Relaxed structures from a DFT study of vanadium on Mo's site in free-standing monolayer MoS2 (2H) under 4% biaxial tension

They can include metastable forms and reference structures, such as a clean host or a free molecule. Learned potentials proposed many of the starting structures, and made any amorphous part.

A slab (Mo35S72V, charge -1), relaxed in HSE06:
108
Lattice="19.6581 0 0 -9.829 17.0244 0 0 0 19" pbc="T T F"
S 0.002 1.846 8.019
S 3.274 1.89 7.993
S 6.55 1.889 7.994
S 9.828 1.89 7.991
S 13.108 1.889 7.989
S 16.386 1.89 7.987
S -1.634 4.725 7.99
S 1.635 4.724 7.993
S 4.91 4.728 7.996
S 8.189 4.728 7.994
S 11.468 4.729 7.991
S 14.748 4.73 7.991
S -3.274 7.567 7.991
S 0 7.566 7.993
S 3.274 7.566 7.993
S 6.551 7.567 7.994
S 9.829 7.568 7.994
S 13.107 7.568 7.992
S -4.914 10.406 7.992
S -1.638 10.404 7.991
S 1.637 10.403 7.991
S 4.913 10.404 7.991
S 8.189 10.407 7.994
S 11.469 10.407 7.994
S -6.555 13.246 7.992
S -3.278 13.241 7.992
S -0.001 13.24 7.989
S 3.277 13.24 7.989
S 6.556 13.246 7.989
S 9.83 13.244 7.991
S -8.229 16.101 8.02
S -4.921 16.078 7.992
S -1.64 16.076 7.991
S 1.638 16.076 7.988
S 4.921 16.077 7.986
S 8.232 16.101 8.017
V 0.001 0 9.501
Mo 3.278 0.005 9.504
Mo 16.381 0.005 9.497
Mo 1.644 2.835 9.503
Mo 4.913 2.836 9.504
Mo 8.19 2.835 9.501
Mo 11.468 2.835 9.498
Mo 14.746 2.836 9.497
Mo 18.015 2.836 9.499
Mo -3.272 5.676 9.5
Mo 0 5.673 9.502
Mo 3.272 5.675 9.504
Mo 6.55 5.675 9.503
Mo 9.829 5.675 9.501
Mo 13.108 5.675 9.5
Mo -4.912 8.514 9.501
Mo -1.637 8.513 9.501
Mo 1.637 8.513 9.502
Mo 4.912 8.513 9.502
Mo 8.189 8.514 9.502
Mo 11.468 8.514 9.502
Mo -3.275 11.349 9.501
Mo 0 11.349 9.5
Mo 3.275 11.349 9.5
Mo -6.55 11.353 9.502
Mo 6.549 11.353 9.5
Mo 9.829 11.352 9.502
Mo -4.916 14.188 9.502
Mo -1.637 14.186 9.5
Mo 1.637 14.186 9.497
Mo 4.916 14.188 9.497
Mo 8.195 14.183 9.5
Mo 11.463 14.183 9.502
Mo -3.277 17.02 9.502
Mo 0 17.022 9.498
Mo 3.278 17.02 9.496
S -0.001 1.845 10.983
S 3.274 1.89 11.014
S 6.552 1.888 11.01
S 9.831 1.889 11.007
S 13.108 1.888 11.004
S 16.384 1.889 11.008
S -1.635 4.724 11.01
S 1.634 4.724 11.013
S 4.911 4.728 11.012
S 8.19 4.728 11.01
S 11.469 4.727 11.008
S 14.747 4.728 11.007
S -3.274 7.566 11.01
S 0 7.566 11.01
S 3.274 7.567 11.012
S 6.551 7.568 11.011
S 9.829 7.568 11.01
S 13.107 7.567 11.009
S -4.913 10.405 11.011
S -1.637 10.404 11.01
S 1.638 10.405 11.01
S 4.913 10.406 11.01
S 8.188 10.408 11.01
S 11.469 10.407 11.01
S -6.555 13.246 11.013
S -3.276 13.241 11.009
S 0.001 13.241 11.008
S 3.277 13.242 11.006
S 6.554 13.247 11.009
S 9.828 13.245 11.012
S -8.231 16.101 10.985
S -4.919 16.078 11.013
S -1.637 16.076 11.009
S 1.64 16.076 11.006
S 4.92 16.078 11.007
S 8.23 16.102 10.981

A slab (Mo35S72V, charge -1, net moment 2 μB), relaxed in HSE06:
108
Lattice="19.6581 0 0 -9.829 17.0244 0 0 0 19" pbc="T T F"
S -0.001 1.907 8.036
S 3.274 1.889 7.996
S 6.555 1.888 7.995
S 9.829 1.892 7.992
S 13.103 1.888 7.994
S 16.386 1.89 7.996
S 4.913 4.732 7.996
S 8.19 4.729 7.992
S 11.468 4.729 7.992
S 14.746 4.733 7.994
S -1.641 4.76 7.993
S 1.642 4.755 7.994
S -3.275 7.578 7.989
S 0.001 7.582 7.991
S 3.276 7.577 7.99
S 6.553 7.566 7.993
S 9.829 7.567 7.992
S 13.106 7.567 7.993
S -4.904 10.399 7.989
S -1.635 10.406 7.989
S 1.635 10.405 7.989
S 4.905 10.399 7.989
S 8.187 10.403 7.995
S 11.471 10.404 7.995
S -6.53 13.224 7.992
S -3.263 13.233 7.99
S 0 13.237 7.988
S 3.263 13.232 7.99
S 6.532 13.224 7.992
S 9.83 13.245 7.995
S -8.176 16.07 8.034
S -4.888 16.068 7.993
S -1.63 16.072 7.989
S 1.628 16.072 7.988
S 4.887 16.066 7.991
S 8.178 16.072 8.035
Mo 4.913 2.836 9.501
Mo 8.192 2.838 9.5
Mo 11.467 2.837 9.499
Mo 14.746 2.836 9.5
Mo -1.654 2.88 9.501
Mo 1.655 2.873 9.502
Mo -3.278 5.696 9.5
Mo 0 5.697 9.501
Mo 3.278 5.694 9.501
Mo 6.553 5.675 9.501
Mo 9.829 5.675 9.5
Mo 13.105 5.675 9.5
Mo -4.911 8.515 9.5
Mo -1.638 8.522 9.5
Mo 1.638 8.522 9.501
Mo 4.911 8.514 9.501
Mo 8.191 8.511 9.5
Mo 11.467 8.511 9.5
Mo -6.536 11.338 9.5
Mo -3.268 11.345 9.5
Mo 0 11.349 9.5
Mo 3.268 11.345 9.5
Mo 6.537 11.339 9.5
Mo 9.829 11.352 9.5
Mo -8.165 14.151 9.501
Mo -4.895 14.176 9.501
Mo -1.63 14.182 9.5
Mo 1.63 14.182 9.499
Mo 4.895 14.175 9.499
Mo 8.167 14.154 9.5
V -9.821 17.021 9.502
Mo -6.51 17.02 9.502
Mo -3.258 17.015 9.501
Mo 0 17.02 9.5
Mo 3.258 17.015 9.499
Mo 6.508 17.017 9.5
S -0.001 1.907 10.968
S 3.274 1.889 11.007
S 6.556 1.888 11.006
S 9.829 1.891 11.007
S 13.103 1.888 11.005
S 16.385 1.889 11.004
S 4.913 4.732 11.007
S 8.191 4.729 11.009
S 11.468 4.729 11.008
S 14.745 4.733 11.005
S -1.642 4.76 11.009
S 1.642 4.756 11.009
S -3.275 7.578 11.012
S 0 7.583 11.011
S 3.276 7.577 11.012
S 6.553 7.566 11.008
S 9.829 7.567 11.008
S 13.106 7.566 11.008
S -4.904 10.399 11.012
S -1.634 10.406 11.012
S 1.635 10.406 11.012
S 4.905 10.399 11.011
S 8.187 10.404 11.006
S 11.472 10.403 11.006
S -6.529 13.223 11.009
S -3.262 13.233 11.01
S 0 13.237 11.011
S 3.263 13.233 11.009
S 6.531 13.225 11.008
S 9.83 13.244 11.006
S -8.176 16.07 10.97
S -4.888 16.067 11.009
S -1.629 16.072 11.011
S 1.629 16.072 11.011
S 4.886 16.066 11.008
S 8.177 16.072 10.967

A slab (Mo35S72V, charge -2, net moment 3 μB), relaxed in r2SCAN+rVV10:
108
Lattice="19.7951 0 0 -9.8976 17.1431 0 0 0 19" pbc="T T F"
S 0.003 1.89 8.023
S 3.298 1.901 7.99
S 6.601 1.9 7.989
S 9.9 1.902 7.987
S 13.2 1.9 7.989
S 16.502 1.901 7.991
S -1.646 4.776 7.989
S 1.651 4.776 7.989
S 4.949 4.761 7.988
S 8.251 4.76 7.987
S 11.55 4.76 7.987
S 14.851 4.761 7.989
S -3.296 7.624 7.986
S 0.003 7.629 7.986
S 3.301 7.624 7.985
S 6.6 7.618 7.987
S 9.9 7.617 7.987
S 13.2 7.617 7.987
S -4.94 10.471 7.986
S -1.644 10.476 7.985
S 1.649 10.476 7.985
S 4.945 10.471 7.985
S 8.248 10.475 7.988
S 11.552 10.475 7.989
S -6.581 13.324 7.989
S -3.286 13.326 7.986
S 0.003 13.328 7.985
S 3.292 13.326 7.986
S 6.586 13.324 7.989
S 9.9 13.335 7.99
S -8.256 16.195 8.022
S -4.932 16.18 7.989
S -1.641 16.185 7.985
S 1.647 16.185 7.986
S 4.937 16.18 7.989
S 8.262 16.195 8.023
Mo -1.652 2.876 9.499
Mo 1.658 2.876 9.499
Mo 4.948 2.853 9.499
Mo 8.251 2.855 9.499
Mo 11.55 2.854 9.5
Mo 14.853 2.853 9.5
Mo -3.297 5.723 9.5
Mo 0.003 5.728 9.5
Mo 3.302 5.724 9.499
Mo 6.6 5.713 9.499
Mo 9.9 5.712 9.5
Mo 13.2 5.712 9.5
Mo -4.943 8.571 9.5
Mo -1.646 8.576 9.5
Mo 1.652 8.576 9.5
Mo 4.949 8.571 9.499
Mo 8.25 8.57 9.499
Mo 11.55 8.57 9.5
Mo -6.586 11.421 9.499
Mo -3.291 11.424 9.5
Mo 0.003 11.427 9.5
Mo 3.296 11.424 9.5
Mo 6.591 11.421 9.499
Mo 9.9 11.431 9.499
Mo -8.231 14.269 9.499
Mo -4.932 14.276 9.499
Mo -1.642 14.28 9.5
Mo 1.647 14.28 9.5
Mo 4.938 14.276 9.5
Mo 8.236 14.269 9.499
V -9.894 17.141 9.499
Mo -6.575 17.136 9.499
Mo -3.287 17.135 9.499
Mo 0.003 17.138 9.5
Mo 3.292 17.135 9.5
Mo 6.581 17.135 9.499
S 0.003 1.889 10.975
S 3.298 1.901 11.008
S 6.601 1.9 11.01
S 9.9 1.902 11.012
S 13.2 1.9 11.011
S 16.503 1.9 11.008
S -1.646 4.776 11.01
S 1.652 4.776 11.01
S 4.949 4.761 11.01
S 8.25 4.76 11.012
S 11.55 4.76 11.012
S 14.851 4.761 11.011
S -3.296 7.624 11.014
S 0.003 7.629 11.014
S 3.301 7.624 11.014
S 6.6 7.617 11.012
S 9.9 7.618 11.012
S 13.2 7.617 11.012
S -4.94 10.472 11.014
S -1.644 10.476 11.015
S 1.65 10.476 11.015
S 4.945 10.471 11.014
S 8.249 10.475 11.01
S 11.552 10.475 11.01
S -6.582 13.324 11.01
S -3.287 13.326 11.014
S 0.003 13.328 11.015
S 3.292 13.326 11.014
S 6.587 13.324 11.01
S 9.9 13.335 11.008
S -8.256 16.195 10.975
S -4.933 16.18 11.01
S -1.642 16.185 11.014
S 1.647 16.185 11.014
S 4.938 16.18 11.01
S 8.262 16.195 10.975

A slab (Mo35S72V, charge -2, net moment 1 μB), relaxed in r2SCAN+rVV10:
108
Lattice="19.7951 0 0 -9.8976 17.1431 0 0 0 19" pbc="T T F"
S 0.001 1.864 8.011
S 3.296 1.902 7.985
S 6.594 1.901 7.988
S 9.898 1.902 7.986
S 13.202 1.901 7.985
S 16.501 1.902 7.982
S -1.645 4.759 7.984
S 1.645 4.759 7.985
S 4.944 4.759 7.988
S 8.247 4.761 7.987
S 11.548 4.761 7.986
S 14.852 4.76 7.986
S -3.297 7.62 7.985
S 0 7.618 7.986
S 3.298 7.619 7.986
S 6.596 7.619 7.987
S 9.898 7.62 7.986
S 13.199 7.62 7.987
S -4.947 10.477 7.985
S -1.648 10.476 7.985
S 1.648 10.476 7.985
S 4.948 10.476 7.985
S 8.248 10.481 7.987
S 11.548 10.481 7.987
S -6.598 13.338 7.985
S -3.3 13.333 7.986
S 0 13.331 7.985
S 3.3 13.333 7.984
S 6.599 13.338 7.982
S 9.899 13.338 7.983
S -8.283 16.21 8.011
S -4.954 16.188 7.985
S -1.65 16.189 7.985
S 1.649 16.189 7.984
S 4.954 16.188 7.982
S 8.284 16.21 8.01
V 0 -0.001 9.5
Mo 3.301 0.003 9.502
Mo 16.494 0.002 9.498
Mo 1.654 2.856 9.501
Mo 4.944 2.853 9.502
Mo 8.246 2.855 9.501
Mo 11.55 2.855 9.499
Mo 14.852 2.854 9.498
Mo 18.143 2.857 9.5
Mo -3.293 5.715 9.5
Mo 0 5.713 9.501
Mo 3.293 5.715 9.502
Mo 6.596 5.713 9.501
Mo 9.898 5.714 9.5
Mo 13.2 5.713 9.5
Mo -4.946 8.573 9.5
Mo -1.649 8.572 9.5
Mo 1.649 8.572 9.501
Mo 4.946 8.572 9.501
Mo 8.248 8.574 9.5
Mo 11.548 8.574 9.5
Mo -6.595 11.433 9.5
Mo -3.298 11.428 9.5
Mo 0 11.428 9.5
Mo 3.299 11.428 9.499
Mo 6.595 11.433 9.499
Mo 9.898 11.435 9.5
Mo -4.95 14.286 9.501
Mo -1.649 14.285 9.5
Mo 1.65 14.285 9.499
Mo 4.951 14.286 9.498
Mo 8.251 14.282 9.499
Mo 11.545 14.282 9.5
Mo -3.301 17.137 9.501
Mo 0 17.14 9.499
Mo 3.302 17.137 9.498
S 0 1.863 10.989
S 3.295 1.902 11.018
S 6.595 1.901 11.015
S 9.899 1.902 11.013
S 13.202 1.901 11.012
S 16.5 1.902 11.016
S -1.645 4.758 11.016
S 1.645 4.758 11.018
S 4.944 4.759 11.015
S 8.248 4.761 11.015
S 11.549 4.761 11.014
S 14.852 4.759 11.013
S -3.298 7.619 11.015
S 0 7.618 11.015
S 3.298 7.62 11.016
S 6.597 7.62 11.014
S 9.898 7.62 11.014
S 13.199 7.62 11.013
S -4.947 10.476 11.015
S -1.648 10.477 11.015
S 1.649 10.477 11.015
S 4.948 10.477 11.015
S 8.247 10.482 11.013
S 11.548 10.481 11.013
S -6.598 13.338 11.017
S -3.299 13.333 11.015
S 0.001 13.332 11.014
S 3.301 13.334 11.013
S 6.599 13.339 11.015
S 9.897 13.338 11.017
S -8.284 16.211 10.99
S -4.954 16.188 11.018
S -1.649 16.189 11.015
S 1.65 16.189 11.014
S 4.954 16.187 11.015
S 8.283 16.21 10.988

A slab (Mo35S72V, charge +1), relaxed in rev-vdW-DF2:
108
Lattice="19.7809 0 0 -9.8905 17.1308 0 0 0 19" pbc="T T F"
S 0.001 1.87 8.008
S 3.294 1.902 7.977
S 6.593 1.902 7.975
S 9.89 1.903 7.972
S 13.188 1.902 7.973
S 16.488 1.902 7.976
S -1.646 4.765 7.976
S 1.646 4.765 7.977
S 4.943 4.76 7.976
S 8.241 4.759 7.974
S 11.539 4.759 7.973
S 14.838 4.76 7.974
S -3.295 7.618 7.973
S 0 7.621 7.974
S 3.296 7.618 7.975
S 6.592 7.615 7.976
S 9.89 7.615 7.975
S 13.188 7.615 7.974
S -4.942 10.468 7.974
S -1.646 10.47 7.972
S 1.647 10.469 7.973
S 4.942 10.468 7.976
S 8.24 10.47 7.978
S 11.54 10.47 7.977
S -6.588 13.323 7.977
S -3.291 13.32 7.972
S 0 13.321 7.971
S 3.291 13.319 7.973
S 6.587 13.322 7.978
S 9.89 13.326 7.979
S -8.271 16.195 8.009
S -4.941 16.174 7.976
S -1.646 16.176 7.972
S 1.646 16.176 7.972
S 4.941 16.173 7.976
S 8.271 16.195 8.009
V 0 -0.001 9.5
Mo -1.648 2.862 9.499
Mo 1.649 2.862 9.499
Mo 4.942 2.853 9.499
Mo 8.242 2.854 9.499
Mo 11.539 2.854 9.498
Mo 14.84 2.853 9.498
Mo -3.295 5.716 9.499
Mo 0 5.719 9.5
Mo 3.295 5.715 9.501
Mo 6.592 5.711 9.501
Mo 9.89 5.71 9.5
Mo 13.189 5.711 9.499
Mo -4.943 8.567 9.5
Mo -1.647 8.57 9.5
Mo 1.647 8.57 9.501
Mo 4.943 8.567 9.502
Mo 8.241 8.566 9.502
Mo 11.54 8.566 9.501
Mo -6.588 11.419 9.5
Mo -3.293 11.419 9.499
Mo 0 11.42 9.5
Mo 3.293 11.419 9.501
Mo 6.588 11.419 9.502
Mo 9.89 11.425 9.502
Mo -8.237 14.272 9.501
Mo -4.938 14.272 9.499
Mo -1.645 14.273 9.498
Mo 1.645 14.273 9.499
Mo 4.938 14.272 9.5
Mo 8.237 14.272 9.501
Mo -6.588 17.127 9.499
Mo -3.293 17.127 9.498
Mo 0 17.128 9.497
Mo 3.293 17.127 9.498
Mo 6.588 17.127 9.499
S 0 1.87 10.99
S 3.294 1.902 11.022
S 6.594 1.901 11.023
S 9.891 1.902 11.024
S 13.188 1.901 11.022
S 16.487 1.902 11.021
S -1.646 4.764 11.022
S 1.646 4.764 11.023
S 4.943 4.759 11.024
S 8.242 4.757 11.025
S 11.54 4.758 11.024
S 14.838 4.759 11.023
S -3.296 7.617 11.026
S -0.001 7.621 11.027
S 3.295 7.617 11.028
S 6.592 7.613 11.028
S 9.891 7.613 11.027
S 13.189 7.614 11.026
S -4.941 10.468 11.026
S -1.647 10.47 11.027
S 1.646 10.47 11.029
S 4.941 10.468 11.029
S 8.24 10.47 11.027
S 11.541 10.47 11.025
S -6.586 13.323 11.023
S -3.29 13.321 11.026
S 0 13.322 11.027
S 3.29 13.321 11.027
S 6.587 13.324 11.024
S 9.891 13.327 11.024
S -8.27 16.196 10.991
S -4.94 16.174 11.022
S -1.645 16.176 11.024
S 1.646 16.177 11.024
S 4.94 16.175 11.022
S 8.27 16.196 10.991

A slab (Mo35S72V, net moment 1 μB), relaxed in rev-vdW-DF2:
108
Lattice="19.7809 0 0 -9.8905 17.1308 0 0 0 19" pbc="T T F"
S 0.002 1.87 8.007
S 3.294 1.902 7.978
S 6.593 1.901 7.977
S 9.89 1.903 7.973
S 13.188 1.902 7.972
S 16.489 1.902 7.974
S -1.645 4.764 7.975
S 1.646 4.763 7.977
S 4.942 4.759 7.978
S 8.241 4.758 7.975
S 11.539 4.759 7.973
S 14.838 4.76 7.974
S -3.295 7.617 7.973
S 0 7.619 7.974
S 3.295 7.616 7.975
S 6.592 7.614 7.975
S 9.89 7.614 7.974
S 13.188 7.615 7.973
S -4.942 10.468 7.973
S -1.647 10.469 7.972
S 1.647 10.469 7.971
S 4.942 10.467 7.972
S 8.24 10.47 7.975
S 11.54 10.471 7.975
S -6.588 13.324 7.975
S -3.292 13.321 7.973
S 0 13.322 7.971
S 3.292 13.32 7.97
S 6.589 13.323 7.973
S 9.891 13.328 7.975
S -8.271 16.196 8.007
S -4.943 16.175 7.977
S -1.647 16.177 7.973
S 1.646 16.177 7.97
S 4.942 16.174 7.971
S 8.272 16.196 8.004
V 0 0 9.501
Mo -1.648 2.861 9.5
Mo 1.65 2.861 9.503
Mo 4.942 2.853 9.504
Mo 8.242 2.854 9.502
Mo 11.539 2.854 9.499
Mo 14.839 2.853 9.498
Mo -3.295 5.715 9.5
Mo 0 5.718 9.502
Mo 3.294 5.715 9.503
Mo 6.592 5.71 9.503
Mo 9.89 5.71 9.501
Mo 13.189 5.711 9.5
Mo -4.943 8.567 9.5
Mo -1.648 8.569 9.501
Mo 1.647 8.569 9.502
Mo 4.943 8.567 9.502
Mo 8.241 8.566 9.501
Mo 11.539 8.566 9.501
Mo -6.589 11.42 9.501
Mo -3.293 11.419 9.5
Mo 0 11.42 9.5
Mo 3.293 11.42 9.499
Mo 6.588 11.42 9.499
Mo 9.89 11.424 9.5
Mo -8.237 14.272 9.501
Mo -4.939 14.272 9.501
Mo -1.645 14.273 9.5
Mo 1.646 14.273 9.498
Mo 4.939 14.272 9.497
Mo 8.238 14.272 9.499
Mo -6.588 17.129 9.503
Mo -3.294 17.127 9.502
Mo 0 17.128 9.499
Mo 3.294 17.127 9.497
Mo 6.588 17.128 9.498
S 0 1.869 10.996
S 3.294 1.902 11.028
S 6.594 1.901 11.028
S 9.892 1.902 11.027
S 13.189 1.9 11.024
S 16.487 1.901 11.023
S -1.647 4.763 11.027
S 1.645 4.763 11.029
S 4.943 4.759 11.029
S 8.242 4.758 11.029
S 11.54 4.758 11.027
S 14.838 4.758 11.025
S -3.296 7.617 11.028
S 0 7.62 11.03
S 3.295 7.617 11.03
S 6.592 7.615 11.029
S 9.89 7.615 11.028
S 13.188 7.614 11.028
S -4.942 10.468 11.028
S -1.647 10.47 11.029
S 1.647 10.471 11.029
S 4.942 10.469 11.028
S 8.24 10.471 11.026
S 11.54 10.471 11.026
S -6.588 13.324 11.027
S -3.291 13.321 11.028
S 0.001 13.322 11.028
S 3.292 13.322 11.026
S 6.588 13.325 11.024
S 9.89 13.328 11.026
S -8.272 16.195 10.996
S -4.942 16.174 11.028
S -1.645 16.176 11.028
S 1.647 16.176 11.026
S 4.942 16.174 11.023
S 8.271 16.195 10.994

A slab (Mo35S72V, charge -1), relaxed in rev-vdW-DF2:
108
Lattice="19.7809 0 0 -9.8905 17.1308 0 0 0 19" pbc="T T F"
S 0.001 1.863 7.998
S 3.292 1.901 7.973
S 6.59 1.9 7.974
S 9.89 1.901 7.972
S 13.191 1.9 7.972
S 16.49 1.9 7.971
S -1.644 4.756 7.972
S 1.644 4.756 7.972
S 4.94 4.758 7.975
S 8.24 4.758 7.974
S 11.541 4.758 7.973
S 14.841 4.758 7.973
S -3.294 7.614 7.972
S 0 7.614 7.973
S 3.294 7.614 7.973
S 6.591 7.615 7.974
S 9.89 7.616 7.974
S 13.189 7.615 7.973
S -4.944 10.471 7.972
S -1.648 10.469 7.972
S 1.648 10.469 7.972
S 4.943 10.47 7.972
S 8.24 10.473 7.974
S 11.54 10.473 7.974
S -6.595 13.328 7.972
S -3.297 13.323 7.972
S 0 13.323 7.971
S 3.296 13.323 7.972
S 6.594 13.329 7.972
S 9.891 13.329 7.972
S -8.278 16.2 7.999
S -4.95 16.177 7.972
S -1.65 16.177 7.972
S 1.649 16.176 7.97
S 4.95 16.176 7.97
S 8.278 16.199 7.999
V 0 0.001 9.501
Mo 3.298 0.003 9.501
Mo 16.483 0.002 9.499
Mo 1.652 2.855 9.502
Mo 4.942 2.853 9.501
Mo 8.241 2.853 9.5
Mo 11.541 2.853 9.499
Mo 14.84 2.853 9.499
Mo 18.13 2.855 9.5
Mo -3.292 5.712 9.5
Mo 0 5.711 9.501
Mo 3.291 5.712 9.502
Mo 6.591 5.71 9.501
Mo 9.891 5.71 9.5
Mo 13.19 5.71 9.5
Mo -4.942 8.567 9.5
Mo -1.647 8.567 9.5
Mo 1.647 8.567 9.501
Mo 4.942 8.567 9.501
Mo 8.241 8.568 9.501
Mo 11.54 8.568 9.501
Mo -6.59 11.424 9.501
Mo -3.295 11.42 9.5
Mo 0 11.421 9.5
Mo 3.295 11.421 9.5
Mo 6.589 11.424 9.501
Mo 9.89 11.425 9.501
Mo -4.946 14.276 9.5
Mo -1.648 14.274 9.499
Mo 1.647 14.274 9.499
Mo 4.945 14.276 9.499
Mo 8.244 14.272 9.501
Mo 11.537 14.273 9.501
Mo -3.298 17.126 9.5
Mo 0 17.128 9.499
Mo 3.298 17.125 9.498
S 0 1.863 11.003
S 3.292 1.901 11.03
S 6.591 1.9 11.027
S 9.891 1.901 11.026
S 13.191 1.899 11.025
S 16.489 1.901 11.028
S -1.644 4.756 11.029
S 1.644 4.756 11.03
S 4.94 4.758 11.028
S 8.241 4.757 11.027
S 11.541 4.757 11.026
S 14.841 4.757 11.026
S -3.294 7.614 11.028
S 0 7.615 11.028
S 3.294 7.615 11.029
S 6.591 7.615 11.028
S 9.891 7.616 11.027
S 13.19 7.615 11.027
S -4.943 10.47 11.028
S -1.647 10.47 11.028
S 1.647 10.47 11.028
S 4.943 10.471 11.029
S 8.24 10.473 11.027
S 11.541 10.473 11.027
S -6.594 13.329 11.03
S -3.296 13.323 11.027
S 0 13.323 11.027
S 3.296 13.324 11.027
S 6.593 13.329 11.029
S 9.89 13.329 11.03
S -8.278 16.2 11.003
S -4.95 16.177 11.029
S -1.649 16.176 11.027
S 1.649 16.176 11.026
S 4.95 16.177 11.028
S 8.278 16.199 11.002
